Relaxed point defects in Ga2SnO4 (Ama2)

Each is one defect in a periodic cell, named by the atoms that it adds and removes. Nearby atoms may have rearranged, and its site needn't be the most stable one. Unless it was free, the lattice is the bulk crystal's, which may come from another functional.

One interstitial H atom (Ga16HO32Sn8, charge +1), loosely relaxed in r2SCAN:
57
Lattice="8.4559 0 -5.1618 -8.4559 0 -5.1618 0 9.5676 -5.1618" pbc="T T T"
O 0.295 9.488 -14.813
Sn -2.143 9.126 -13.011
Ga 0.404 6.344 -12.899
O -3.621 7.774 -12.152
O -0.586 7.75 -12.188
O -0.103 4.763 -12.144
O 2.115 6.453 -12.123
Sn -2.171 4.361 -10.485
Sn 2.09 5.237 -10.416
Ga -0.468 7.948 -10.365
Ga 4.651 7.967 -10.352
Ga 0.456 1.643 -10.31
Ga -3.828 7.898 -10.321
O -4.507 9.504 -9.712
O -0.627 2.934 -9.557
O -3.66 2.974 -9.579
O -4.836 6.555 -9.552
O 3.647 6.601 -9.586
O 0.608 6.652 -9.592
O 2.116 1.82 -9.459
O -2.147 7.824 -9.523
O 6.354 7.89 -9.549
Sn 2.239 0.02 -8.281
Sn -2.045 9.142 -7.871
Ga -3.732 3.122 -7.752
Ga -0.443 3.26 -7.769
Ga 3.814 6.42 -7.76
Ga 0.468 6.486 -7.763
Ga 4.606 3.13 -7.723
Ga -4.625 6.354 -7.725
O 4.306 4.81 -7.057
O -0.016 4.872 -7.073
O -4.804 1.806 -7.002
O 3.397 1.907 -6.977
H 1.759 2.24 -6.982
O -4.086 4.762 -7.016
O -3.659 7.773 -7.015
O -0.569 7.818 -6.991
O 0.762 2.039 -6.9
O 6.275 2.929 -6.886
O -2.056 2.966 -6.892
O 2.14 6.573 -6.925
Sn -2.169 4.383 -5.281
Sn 2.099 5.201 -5.299
Ga 3.744 1.644 -5.17
Ga -4.697 1.681 -5.18
Ga -0.401 7.923 -5.151
Ga 0.409 1.673 -5.064
O -0.111 0.031 -4.5
O 4.181 0.012 -4.475
O -3.622 2.939 -4.385
O -0.619 3.019 -4.368
O 0.569 6.535 -4.405
O 2.091 1.78 -4.293
Sn 2.148 0.415 -2.689
Ga -0.498 3.123 -2.534
O 0.569 1.784 -1.814

One interstitial H atom (Ga16HO32Sn8, charge -1), loosely relaxed in r2SCAN:
57
Lattice="8.4559 0 -5.1618 -8.4559 0 -5.1618 0 9.5676 -5.1618" pbc="T T T"
O 0.396 9.316 -14.61
Sn -2.118 9.127 -13.02
Ga 0.482 6.42 -12.908
O 0.208 4.765 -12.166
O -3.628 7.793 -12.151
O 2.145 6.631 -12.07
O -0.616 7.705 -12.145
Sn 2.084 5.196 -10.493
Ga 0.094 1.399 -10.366
Sn -2.062 4.351 -10.397
Ga -0.456 7.924 -10.323
Ga -3.833 7.998 -10.32
Ga 4.688 7.975 -10.321
O -3.616 3.003 -9.574
O -0.585 3.014 -9.56
O -4.828 6.621 -9.567
O 0.567 6.576 -9.559
O 3.634 6.646 -9.584
O 0.039 9.547 -9.642
O 1.935 1.802 -9.54
O -2.144 7.836 -9.527
O 6.37 7.8 -9.492
Sn 2.053 0.366 -7.992
Sn -2.089 9.223 -7.867
Ga 3.763 6.483 -7.764
Ga -3.773 3.185 -7.743
Ga -0.379 3.174 -7.746
Ga 4.659 3.212 -7.743
Ga -4.638 6.471 -7.74
Ga 0.448 6.457 -7.725
O -4.217 4.824 -7.068
O 4.091 4.821 -7.079
O 0.566 1.78 -6.994
O 3.702 1.833 -7.002
O -4.815 1.856 -6.996
O 6.38 3.205 -7.001
O 0.112 4.791 -7.047
O -3.591 7.807 -6.982
O -0.6 7.789 -6.959
O -2.084 3.062 -6.938
O 2.112 6.651 -6.886
H 7.096 0.822 -5.668
Sn -2.114 4.321 -5.253
Sn 2.166 5.171 -5.344
Ga 0.458 1.618 -5.171
Ga 3.822 1.641 -5.189
Ga -4.839 1.712 -5.15
Ga -0.387 7.891 -5.12
O -4.391 0.04 -4.529
O 4.29 0.037 -4.438
O 2.139 1.783 -4.361
O -3.692 3.003 -4.419
O -0.568 2.97 -4.398
O 0.543 6.44 -4.417
Sn 2.13 0.471 -2.689
Ga -0.345 3.173 -2.567
O 0.663 1.82 -1.834

One interstitial H atom (Ga16HO32Sn8, atomic moments summing to 0.7 μB), loosely relaxed in r2SCAN:
57
Lattice="8.4559 0 -5.1618 -8.4559 0 -5.1618 0 9.5676 -5.1618" pbc="T T T"
O 0.304 9.535 -14.863
Sn -2.192 9.14 -12.968
Ga 0.445 6.46 -12.888
O 0.205 4.777 -12.215
O -3.645 7.727 -12.119
O -0.663 7.74 -12.135
O 2.091 6.706 -12.016
Sn 2.12 5.24 -10.496
Sn -2.214 4.354 -10.427
Ga 0.376 1.673 -10.33
Ga -3.898 7.899 -10.282
Ga -0.509 7.918 -10.311
Ga 4.684 7.953 -10.313
O -4.657 9.473 -9.688
O -3.727 3.027 -9.568
O 0.555 6.595 -9.572
O 3.66 6.591 -9.566
O -0.159 9.562 -9.581
O 2.034 1.974 -9.454
O -0.703 2.944 -9.535
O -4.848 6.496 -9.544
O -2.2 7.805 -9.484
O 6.381 7.848 -9.51
H 2.24 2.926 -9.299
Sn 2.184 0.356 -8.014
Sn -2.004 9.137 -7.855
Ga 4.708 3.083 -7.762
Ga -0.493 3.135 -7.703
Ga -3.915 3.22 -7.732
Ga 0.447 6.401 -7.749
Ga 3.799 6.374 -7.741
Ga -4.706 6.468 -7.711
O 4.256 4.731 -7.087
O -4.783 1.789 -6.969
O 0.514 1.777 -6.966
O 3.663 1.772 -6.992
O -4.47 4.796 -7
O 0.025 4.767 -7.041
O -3.612 7.759 -6.973
O -0.576 7.756 -6.979
O -2.206 3.124 -6.932
O 6.388 3.053 -6.925
O 2.123 6.522 -6.916
Ga -3.753 1.289 -5.428
Sn 2.042 5.146 -5.297
Ga 3.751 1.619 -5.156
Sn -2.126 4.361 -5.224
Ga 0.401 1.586 -5.144
Ga -0.39 7.96 -5.143
O 4.254 0.013 -4.429
O -3.58 2.911 -4.425
O -0.584 3 -4.403
O 0.585 6.568 -4.397
O 2.08 1.717 -4.322
Sn 2.176 0.447 -2.6
Ga -0.383 3.194 -2.577
O 0.586 1.812 -1.821

One interstitial P atom (Ga16O32PSn8, charge -3), relaxed in r2SCAN:
57
Lattice="8.4559 0 -5.1618 -8.4559 0 -5.1618 0 9.5676 -5.1618" pbc="T T T"
O 0.23 9.517 -14.848
Sn -2.127 9.161 -13.029
Ga 0.19 6.252 -12.939
O 0.567 4.518 -12.206
O -3.72 7.914 -12.189
O -0.503 7.935 -12.193
O 1.985 6.636 -12.115
Sn 2.101 5.071 -10.643
Ga 0.48 1.624 -10.377
Ga 4.608 7.916 -10.351
Ga -3.838 7.963 -10.359
Ga -0.404 7.965 -10.364
Sn -2.126 4.324 -10.341
O 6.353 8.041 -9.666
O 4.049 9.519 -9.665
O -3.729 2.942 -9.566
O -0.53 2.93 -9.567
O -4.774 6.556 -9.635
O 0.539 6.563 -9.639
O 3.66 6.555 -9.596
O -2.121 7.842 -9.586
O -4.32 9.564 -9.617
O 0.052 9.566 -9.6
O 2.128 1.833 -9.496
Sn 2.093 0.379 -7.927
P 6.352 5.389 -7.8
Ga 4.043 6.243 -7.781
Ga -4.832 6.431 -7.805
Ga 0.603 6.427 -7.811
Sn -2.104 9.048 -7.843
Ga 4.763 3.141 -7.65
Ga -3.818 3.178 -7.74
Ga -0.424 3.171 -7.741
O -4.533 4.744 -7.128
O 0.301 4.737 -7.141
O 3.687 1.692 -7.035
O -4.812 1.797 -6.963
O 0.56 1.784 -6.964
O -2.121 3.028 -7.004
O 3.685 4.517 -7.031
O 2.245 6.627 -6.964
O -3.684 7.703 -7.03
O -0.538 7.702 -7.029
O 6.334 2.668 -6.662
Sn 2.122 5.072 -5.488
Ga 3.744 1.607 -5.209
Sn -2.114 4.44 -5.173
Ga -0.36 7.915 -5.187
Ga -4.648 1.669 -5.132
Ga 0.405 1.66 -5.132
O -3.576 2.955 -4.356
O -0.657 2.955 -4.363
O 0.582 6.549 -4.433
O 2.089 1.804 -4.341
Sn 2.111 0.392 -2.745
Ga -0.553 3.17 -2.495
O 0.524 1.706 -1.88

One interstitial P atom (Ga16O32PSn8, charge -1), loosely relaxed in r2SCAN:
57
Lattice="8.4559 0 -5.1618 -8.4559 0 -5.1618 0 9.5676 -5.1618" pbc="T T T"
O -0.235 9.493 -14.783
Sn -2.112 9.171 -13.151
Ga 0.439 6.445 -12.908
O 0.385 4.748 -12.152
O -0.651 7.706 -12.163
O -3.715 7.771 -12.229
O 2.115 6.747 -12.075
Sn 2.116 5.354 -10.571
Sn -2.283 4.379 -10.452
Ga -3.753 7.863 -10.402
Ga 0.352 1.531 -10.275
Ga -0.487 7.919 -10.345
Ga 4.718 7.92 -10.343
O 2.113 1.293 -9.649
O -0.741 2.837 -9.585
O -4.819 6.572 -9.558
O 0.634 6.648 -9.62
O 3.592 6.654 -9.615
O -3.997 9.5 -9.612
O -3.772 3.072 -9.508
O -2.12 7.649 -9.5
O 6.349 7.642 -9.498
P 2.112 4.056 -8.58
Sn -2.104 9.167 -7.981
Ga -0.251 3.3 -7.843
Ga 4.48 3.309 -7.841
Ga 0.537 6.336 -7.767
Ga 3.699 6.35 -7.762
Sn 2.121 0.449 -7.729
Ga -4.663 6.445 -7.746
Ga -3.816 3.184 -7.649
O -0.511 7.758 -7.072
O 0.556 1.812 -6.964
O 3.676 1.818 -6.963
O -2.083 3.145 -7.003
O 6.312 3.154 -7.001
O -4.611 4.749 -6.991
O -3.573 7.705 -6.999
O -4.794 1.766 -6.948
O -0.239 4.904 -6.851
O 4.466 4.912 -6.848
O 2.115 6.7 -6.784
Sn -1.94 4.374 -5.296
Sn 2.119 5.235 -5.275
Ga -0.475 7.853 -5.245
Ga -4.581 1.537 -5.11
Ga 0.406 1.628 -5.138
Ga 3.825 1.63 -5.137
O -0.232 0.038 -4.509
O 4.47 0.042 -4.512
O 2.116 1.622 -4.353
O -3.491 2.848 -4.423
O 0.594 6.568 -4.397
O -0.454 3.068 -4.346
Sn 2.115 0.432 -2.6
Ga -0.412 3.185 -2.488
O 0.567 1.766 -1.788

One interstitial P atom (Ga16O32PSn8, charge +1), loosely relaxed in r2SCAN:
57
Lattice="8.4559 0 -5.1618 -8.4559 0 -5.1618 0 9.5676 -5.1618" pbc="T T T"
O 0.436 9.495 -14.824
Sn -2.243 9.171 -13.021
Ga 0.438 6.445 -12.898
O 0.431 4.739 -12.154
O -3.736 7.828 -12.153
O -0.685 7.69 -12.15
O 2.104 6.815 -12.049
Sn 2.103 5.344 -10.635
Sn -2.283 4.374 -10.47
Ga 0.327 1.603 -10.362
Ga -0.507 7.917 -10.335
Ga 4.704 7.917 -10.333
Ga -3.916 7.952 -10.309
O -4.684 9.499 -9.659
O 2.103 2.113 -9.572
O -0.806 2.791 -9.59
O -3.777 3.06 -9.565
O -4.848 6.532 -9.561
O 0.562 6.555 -9.592
O 3.641 6.554 -9.59
O -0.106 9.559 -9.607
O 4.309 9.561 -9.603
O -2.215 7.902 -9.539
O 6.414 7.902 -9.54
P 2.107 3.625 -8.76
Sn 2.105 0.298 -7.881
Sn -2.01 9.17 -7.856
Ga -0.382 3.221 -7.818
Ga 4.589 3.222 -7.818
Ga -3.876 3.196 -7.712
Ga -4.684 6.443 -7.738
Ga 0.394 6.381 -7.743
Ga 3.815 6.379 -7.741
O -4.818 1.755 -7.006
O 0.508 1.755 -7.01
O 3.701 1.754 -7.011
O -2.163 3.125 -7
O 6.372 3.128 -7.001
O -4.679 4.738 -6.996
O 2.104 6.398 -6.986
O -3.569 7.693 -6.986
O -0.516 7.825 -6.991
O -0.248 4.866 -6.923
O 4.457 4.866 -6.919
Sn -1.967 4.375 -5.311
Sn 2.102 5.127 -5.284
Ga -4.574 1.605 -5.2
Ga 0.408 1.607 -5.177
Ga 3.797 1.607 -5.179
Ga -0.34 7.95 -5.146
O 2.103 1.666 -4.385
O -3.439 2.791 -4.427
O -0.472 3.062 -4.402
O 0.594 6.529 -4.399
Sn 2.103 0.364 -2.729
Ga -0.369 3.198 -2.55
O 0.572 1.755 -1.845

One interstitial P atom (Ga16O32PSn8, charge +3), loosely relaxed in r2SCAN:
57
Lattice="8.4559 0 -5.1618 -8.4559 0 -5.1618 0 9.5676 -5.1618" pbc="T T T"
Sn -2.025 9.17 -13.047
Ga 0.413 6.433 -12.939
O -0.34 4.924 -12.209
O -3.679 7.815 -12.21
O -0.546 7.847 -12.188
O 2.114 6.442 -12.133
Sn -2.136 4.482 -10.485
Sn 2.113 5.23 -10.4
Ga -0.407 7.903 -10.356
Ga 4.639 7.902 -10.356
Ga -3.781 7.987 -10.383
Ga 0.44 1.705 -10.226
O 0.495 9.439 -9.77
O 3.746 9.442 -9.762
O -0.096 0.073 -9.678
O -4.807 6.644 -9.598
O -2.072 7.919 -9.575
O 6.303 7.911 -9.575
O -3.623 2.938 -9.502
O -0.55 3.066 -9.509
O 0.625 6.596 -9.537
O 3.6 6.601 -9.537
O 2.113 1.78 -9.449
Sn 2.117 9.077 -8.369
Sn -2.204 9.175 -7.886
Sn 2.112 0.415 -7.813
Ga -4.641 6.434 -7.774
P -6.344 2.79 -7.702
Ga -0.441 3.123 -7.672
Ga 4.659 3.126 -7.671
Ga -3.582 3.276 -7.725
Ga 0.352 6.335 -7.711
Ga 3.873 6.336 -7.712
O -0.55 7.818 -7.051
O -5.041 2.115 -6.966
O -0.247 4.799 -6.953
O -3.886 4.926 -7.042
O 2.112 6.399 -7.009
O -3.682 7.85 -7.026
O 0.658 1.838 -6.883
O 3.567 1.835 -6.882
O 4.456 4.798 -6.947
O -2.09 2.853 -6.772
O 6.31 2.861 -6.772
Sn -2.093 4.478 -5.33
Sn 2.117 5.268 -5.235
Ga -0.444 7.988 -5.223
Ga 0.421 1.649 -5.087
Ga 3.81 1.649 -5.087
Ga -4.669 1.704 -5.063
O -4.136 0.071 -4.513
O 0.585 6.649 -4.438
O -0.607 2.933 -4.34
O -3.681 3.065 -4.344
O 2.114 1.857 -3.935
Ga -0.652 3.275 -2.565
O 0.809 2.114 -1.806

One interstitial P atom (Ga16O32PSn8, charge -2, atomic moments summing to 0.6 μB), loosely relaxed in r2SCAN:
57
Lattice="8.4559 0 -5.1618 -8.4559 0 -5.1618 0 9.5676 -5.1618" pbc="T T T"
O 0.202 9.554 -14.814
Ga 0.221 6.254 -12.958
Sn -2.119 9.13 -12.992
O -3.686 7.839 -12.161
O -0.543 7.844 -12.162
O 0.473 4.552 -12.142
O 1.996 6.606 -12.109
Sn 2.069 5.118 -10.573
Ga 0.466 1.642 -10.383
Sn -2.124 4.256 -10.399
Ga -3.837 7.946 -10.336
Ga -0.401 7.943 -10.338
Ga 4.592 7.952 -10.332
O 6.343 8.079 -9.662
O -3.673 2.955 -9.558
O -0.571 2.95 -9.56
O -4.751 6.528 -9.597
O 0.516 6.527 -9.6
O 3.597 6.61 -9.592
O -2.119 7.873 -9.56
O -4.401 9.535 -9.633
O 0.152 9.533 -9.626
O 4.04 9.559 -9.645
O 2.107 1.857 -9.496
P 6.347 5.409 -8.104
Sn 2.1 0.36 -7.958
Ga 4.012 6.251 -7.798
Ga -4.804 6.427 -7.761
Ga 0.572 6.42 -7.765
Sn -2.109 9.056 -7.811
Ga -3.841 3.167 -7.736
Ga -0.397 3.163 -7.739
Ga 4.745 3.154 -7.702
O -4.409 4.764 -7.069
O 0.169 4.76 -7.074
O 3.693 1.717 -7.047
O -4.816 1.783 -6.987
O 0.573 1.776 -6.989
O -2.12 3.04 -6.995
O 3.781 4.555 -6.958
O 2.232 6.596 -6.958
O -3.678 7.722 -7.006
O -0.548 7.72 -7.007
O 6.338 2.719 -6.721
Sn 2.159 5.122 -5.413
Ga -4.692 1.641 -5.159
Ga 0.453 1.634 -5.161
Ga 3.756 1.64 -5.221
Sn -2.113 4.298 -5.239
Ga -0.362 7.947 -5.169
O -3.585 2.914 -4.404
O -0.651 2.908 -4.405
O 0.636 6.605 -4.432
O 2.111 1.847 -4.339
Sn 2.114 0.367 -2.788
Ga -0.524 3.164 -2.541
O 0.523 1.718 -1.886

One interstitial P atom (Ga16O32PSn8, atomic moments summing to 0.7 μB), loosely relaxed in r2SCAN:
57
Lattice="8.4559 0 -5.1618 -8.4559 0 -5.1618 0 9.5676 -5.1618" pbc="T T T"
O 0.456 9.53 -14.883
Sn -2.243 9.182 -13.031
Ga 0.42 6.453 -12.915
O 0.18 4.772 -12.249
O -0.667 7.743 -12.154
O -3.729 7.836 -12.162
O 2.1 6.775 -12.103
Sn 2.106 5.252 -10.601
Sn -2.245 4.362 -10.492
Ga 0.376 1.668 -10.357
Ga -0.514 7.903 -10.33
Ga 4.715 7.907 -10.326
Ga -3.924 7.984 -10.325
O -4.71 9.532 -9.72
O -0.772 2.828 -9.569
O -3.734 3.014 -9.594
O -4.855 6.571 -9.58
O 0.542 6.557 -9.583
O 3.662 6.559 -9.579
O -0.101 9.526 -9.559
O 4.308 9.531 -9.554
O 2.103 2.14 -9.488
O -2.231 7.903 -9.546
O 6.434 7.902 -9.546
P 2.106 3.614 -8.497
Sn 2.105 0.278 -7.919
Sn -2.002 9.182 -7.869
Ga -3.798 3.183 -7.751
Ga -0.325 3.202 -7.775
Ga 4.528 3.206 -7.773
Ga 0.385 6.373 -7.747
Ga 3.821 6.378 -7.743
Ga -4.673 6.459 -7.749
O -4.427 4.777 -7.085
O 0.448 1.639 -6.997
O 3.764 1.637 -6.995
O -4.828 1.809 -7.008
O -2.112 3.056 -6.983
O 6.316 3.06 -6.983
O 2.102 6.393 -6.991
O -3.586 7.749 -6.989
O -0.52 7.831 -7.003
O -0.298 4.887 -6.925
O 4.499 4.891 -6.917
Sn -2.005 4.362 -5.331
Sn 2.107 5.175 -5.26
Ga 0.396 1.558 -5.167
Ga 3.815 1.562 -5.165
Ga -4.623 1.67 -5.192
Ga -0.328 7.98 -5.166
O 2.105 1.653 -4.402
O -3.474 2.829 -4.404
O -0.514 3.008 -4.437
O 0.605 6.568 -4.421
Sn 2.105 0.405 -2.704
Ga -0.456 3.181 -2.593
O 0.575 1.806 -1.85

One interstitial P atom (Ga16O32PSn8, charge +2, atomic moments summing to 0.6 μB), loosely relaxed in r2SCAN:
57
Lattice="8.4559 0 -5.1618 -8.4559 0 -5.1618 0 9.5676 -5.1618" pbc="T T T"
O 0.416 9.511 -14.817
Sn -2.258 9.156 -13.028
Ga 0.44 6.48 -12.926
O 0.464 4.776 -12.162
O -0.686 7.708 -12.163
O -3.736 7.797 -12.168
O 2.105 6.875 -12.084
Sn 2.104 5.391 -10.689
Ga 0.304 1.607 -10.366
Sn -2.276 4.409 -10.438
Ga -0.503 7.915 -10.347
Ga 4.704 7.915 -10.346
Ga -3.907 7.956 -10.325
O -4.671 9.51 -9.656
O 2.103 2.148 -9.563
O -0.696 2.897 -9.551
O -4.843 6.532 -9.589
O 0.558 6.531 -9.617
O 3.645 6.532 -9.614
O -0.092 9.547 -9.598
O 4.297 9.548 -9.599
O -3.745 3.05 -9.546
O -2.21 7.887 -9.546
O 6.412 7.884 -9.545
P 2.104 3.627 -8.825
Sn 2.102 0.282 -7.882
Sn -1.992 9.156 -7.866
Ga 0.388 6.349 -7.764
Ga 3.817 6.35 -7.761
Ga -4.684 6.478 -7.765
Ga -0.567 3.121 -7.722
Ga 4.774 3.122 -7.722
Ga -3.955 3.217 -7.707
O -4.851 1.76 -6.991
O 0.492 1.77 -6.995
O 3.711 1.772 -6.998
O -4.714 4.774 -7.002
O -0.254 4.805 -6.992
O 4.463 4.806 -6.994
O 2.102 6.347 -7.015
O -3.561 7.706 -6.999
O -0.513 7.797 -7.007
O -2.27 3.11 -6.921
O 6.476 3.109 -6.92
Sn -1.976 4.409 -5.275
Sn 2.101 5.121 -5.286
Ga -4.554 1.607 -5.203
Ga 0.411 1.604 -5.156
Ga 3.795 1.605 -5.158
Ga -0.347 7.955 -5.164
O 2.103 1.677 -4.364
O -3.545 2.889 -4.388
O -0.503 3.052 -4.383
O 0.594 6.534 -4.426
Sn 2.105 0.338 -2.727
Ga -0.293 3.218 -2.544
O 0.605 1.763 -1.83

One interstitial Cl atom (ClGa16O32Sn8, charge -1), loosely relaxed in r2SCAN:
57
Lattice="8.4559 0 -5.1618 -8.4559 0 -5.1618 0 9.5676 -5.1618" pbc="T T T"
O -0.119 9.518 -14.729
Sn -2.104 9.193 -13.079
Ga 0.42 6.369 -12.834
O -0.437 4.901 -12.134
O -3.666 7.821 -12.087
O -0.561 7.802 -12.149
O 2.097 6.598 -11.982
Sn -2.111 4.413 -10.5
Ga 0.363 1.569 -10.263
Sn 2.129 5.303 -10.319
Ga -3.833 7.891 -10.255
Ga -0.518 7.919 -10.328
Ga 4.731 7.95 -10.327
O 2.081 1.694 -9.505
O -3.714 3.028 -9.515
O -0.6 2.968 -9.545
O -4.878 6.537 -9.514
O 0.563 6.628 -9.546
O 3.615 6.688 -9.539
O -4.19 9.545 -9.547
O -2.157 7.701 -9.449
O 6.35 7.669 -9.431
Cl -6.397 3.921 -7.983
Sn -2.096 9.179 -7.903
Sn 2.117 0.471 -7.779
Ga -0.513 3.132 -7.716
Ga -3.869 3.205 -7.683
Ga 4.695 3.157 -7.712
Ga -4.679 6.397 -7.675
Ga 0.385 6.424 -7.725
Ga 3.823 6.467 -7.718
O -0.151 4.809 -7.072
O 4.394 4.853 -7.085
O 2.1 6.587 -6.993
O -3.685 7.812 -6.986
O -4.767 1.721 -6.938
O 0.554 1.813 -6.944
O 3.604 1.858 -6.945
O -2.162 2.928 -6.87
O 6.328 2.904 -6.851
O -3.907 4.905 -6.924
O -0.602 7.771 -6.929
Sn 2.113 5.142 -5.386
Sn -2.146 4.387 -5.323
Ga -4.657 1.591 -5.105
Ga 0.36 1.589 -5.115
Ga 3.833 1.623 -5.116
Ga -0.436 7.847 -5.094
O 4.528 0.06 -4.475
O -0.249 0.005 -4.427
O 2.099 1.435 -4.433
O -3.691 2.99 -4.382
O 0.628 6.515 -4.352
O -0.601 2.959 -4.349
Sn 2.086 0.426 -2.597
Ga -0.424 3.183 -2.522
O 0.48 1.698 -1.775

One interstitial Cl atom (ClGa16O32Sn8, charge +1), loosely relaxed in r2SCAN:
57
Lattice="8.4559 0 -5.1618 -8.4559 0 -5.1618 0 9.5676 -5.1618" pbc="T T T"
Ga 0.536 6.353 -12.866
Sn -2.108 9.066 -12.773
O 0.182 4.691 -12.167
O -0.549 7.647 -12.067
O -3.684 7.664 -12.068
O 2.243 6.377 -12.032
Sn -2.12 4.381 -10.546
Ga 0.513 1.681 -10.432
Sn 2.009 5.179 -10.311
Ga -3.812 7.898 -10.233
Ga -0.419 7.886 -10.234
Ga 4.594 8.041 -10.209
O -3.661 3.006 -9.666
O -0.581 2.997 -9.667
O -4.426 9.523 -9.674
O 0.202 9.509 -9.675
O 0.283 0.054 -9.607
O 2.142 1.907 -9.529
O 3.538 6.682 -9.503
O 6.341 8.269 -9.529
O -4.691 6.463 -9.423
O 0.46 6.451 -9.425
O -2.116 7.882 -9.437
Cl 6.35 5.555 -9.021
Sn 2.127 0.348 -8.042
Ga -3.786 3.026 -7.856
Ga -0.451 3.018 -7.858
Ga 4.652 3.17 -7.817
Ga 3.693 6.366 -7.704
Sn -2.11 9.133 -7.723
Ga -4.489 6.324 -7.576
Ga 0.259 6.313 -7.578
O 0.662 1.827 -7.052
O 3.693 1.764 -7.097
O -4.905 1.841 -7.05
O -2.12 2.597 -7.049
O 6.337 3.059 -7.013
O -3.688 4.713 -6.972
O -0.542 4.704 -6.97
O 4.062 4.709 -6.995
O 1.983 6.374 -6.875
O -3.598 7.766 -6.864
O -0.631 7.757 -6.863
Sn -2.119 4.001 -5.582
Ga 3.701 1.69 -5.271
Ga -4.704 1.615 -5.241
Ga 0.465 1.603 -5.243
Sn 2.227 5.182 -5.149
Ga -0.367 8.032 -5.047
O 3.939 0.063 -4.452
O -3.592 2.945 -4.515
O -0.654 2.929 -4.516
O 2.072 1.909 -4.366
O 0.694 6.678 -4.341
Sn 2.098 0.347 -2.881
Ga -0.433 3.159 -2.656
O 0.516 1.745 -1.935

One interstitial Cl atom (ClGa16O32Sn8, atomic moments summing to 0.8 μB), loosely relaxed in r2SCAN:
57
Lattice="8.4559 0 -5.1618 -8.4559 0 -5.1618 0 9.5676 -5.1618" pbc="T T T"
O 0.279 9.549 -14.789
Ga 0.445 6.321 -12.902
Sn -2.11 9.06 -12.912
O 0.277 4.652 -12.116
O 2.167 6.477 -12.085
O -3.693 7.723 -12.122
O -0.537 7.719 -12.121
Ga 0.507 1.631 -10.39
Sn -2.118 4.299 -10.439
Sn 2.006 5.173 -10.433
Ga -3.826 7.947 -10.292
Ga -0.404 7.937 -10.29
Ga 4.586 7.982 -10.283
O 0.163 9.549 -9.653
O -4.387 9.56 -9.653
O -3.635 2.925 -9.618
O -0.602 2.918 -9.616
O 3.61 6.593 -9.554
O 6.339 8.146 -9.623
O 3.941 9.556 -9.633
O 2.132 1.893 -9.493
O -4.757 6.531 -9.528
O 0.524 6.519 -9.526
O -2.116 7.894 -9.52
Cl 6.341 5.548 -8.457
Sn 2.124 0.349 -7.995
Ga -3.787 3.047 -7.799
Ga -0.448 3.04 -7.799
Sn -2.113 9.109 -7.779
Ga 4.665 3.156 -7.75
Ga 0.364 6.349 -7.682
Ga 3.78 6.326 -7.74
Ga -4.595 6.357 -7.683
O 3.684 1.741 -7.056
O -3.912 4.747 -7.079
O -0.316 4.739 -7.077
O -4.878 1.809 -7.004
O 0.64 1.798 -7.003
O -2.118 2.708 -6.974
O 6.339 2.975 -6.914
O 3.96 4.661 -6.947
O 2.057 6.473 -6.923
O -3.633 7.758 -6.948
O -0.598 7.751 -6.947
Sn -2.114 4.202 -5.515
Sn 2.222 5.172 -5.268
Ga 3.711 1.639 -5.23
Ga -4.682 1.664 -5.184
Ga 0.446 1.658 -5.182
Ga -0.364 7.975 -5.119
O -3.596 3 -4.44
O -0.644 2.989 -4.439
O 0.612 6.584 -4.393
O 2.086 1.898 -4.33
Sn 2.102 0.348 -2.836
Ga -0.441 3.15 -2.586
O 0.533 1.729 -1.893

One interstitial C atom (CGa16O32Sn8, charge +2), loosely relaxed in r2SCAN:
57
Lattice="8.4559 0 -5.1618 -8.4559 0 -5.1618 0 9.5676 -5.1618" pbc="T T T"
Sn -2.181 9.115 -13.065
Ga 0.369 6.436 -12.899
O -0.095 4.821 -12.166
O -0.616 7.805 -12.151
O 2.079 6.619 -12.13
O -3.685 7.856 -12.125
Sn 2.159 5.376 -10.541
Ga 1.114 2.9 -10.446
Sn -2.074 4.431 -10.448
Ga -3.793 7.989 -10.276
Ga -0.425 7.953 -10.323
Ga 4.497 8.012 -10.329
C -7.414 9.169 -10.215
O 8.365 9.374 -10.21
O -0.481 3.116 -9.569
O 0.608 6.542 -9.606
O -4.825 6.62 -9.579
O 3.547 6.575 -9.567
O 0.084 9.539 -9.559
O -3.62 3.052 -9.538
O 6.155 7.707 -9.49
O -2.1 7.839 -9.507
O 2.306 1.949 -9.43
Sn 2.292 0.476 -7.879
Ga 0.456 6.32 -7.779
Ga -4.671 6.446 -7.774
Sn -2.03 9.056 -7.769
Ga -0.376 3.088 -7.736
Ga -3.827 3.235 -7.733
Ga 4.665 3.205 -7.692
Ga 3.751 6.493 -7.702
O 4.154 4.832 -7.068
O 0.581 1.71 -6.989
O -2.107 3.047 -6.966
O 0.193 4.67 -7.001
O -0.859 7.345 -6.985
O -3.728 7.825 -6.974
O -4.751 1.839 -6.942
O 3.686 1.824 -6.939
O 6.337 3.037 -6.905
O -4.308 4.833 -6.931
O 2.076 6.62 -6.911
Sn -2.05 4.189 -5.31
Sn 2.148 5.159 -5.343
Ga -1.113 6.7 -5.279
Ga 0.475 1.588 -5.162
Ga -4.502 1.65 -5.141
Ga 3.807 1.696 -5.095
O 4.195 0.046 -4.386
O -0.617 2.943 -4.411
O -3.549 3.086 -4.388
O 0.467 6.439 -4.406
O -4.194 0.052 -4.348
O 2.116 1.848 -4.312
Sn 2.103 0.52 -2.642
Ga -0.463 3.17 -2.58
O 0.804 2.111 -1.764
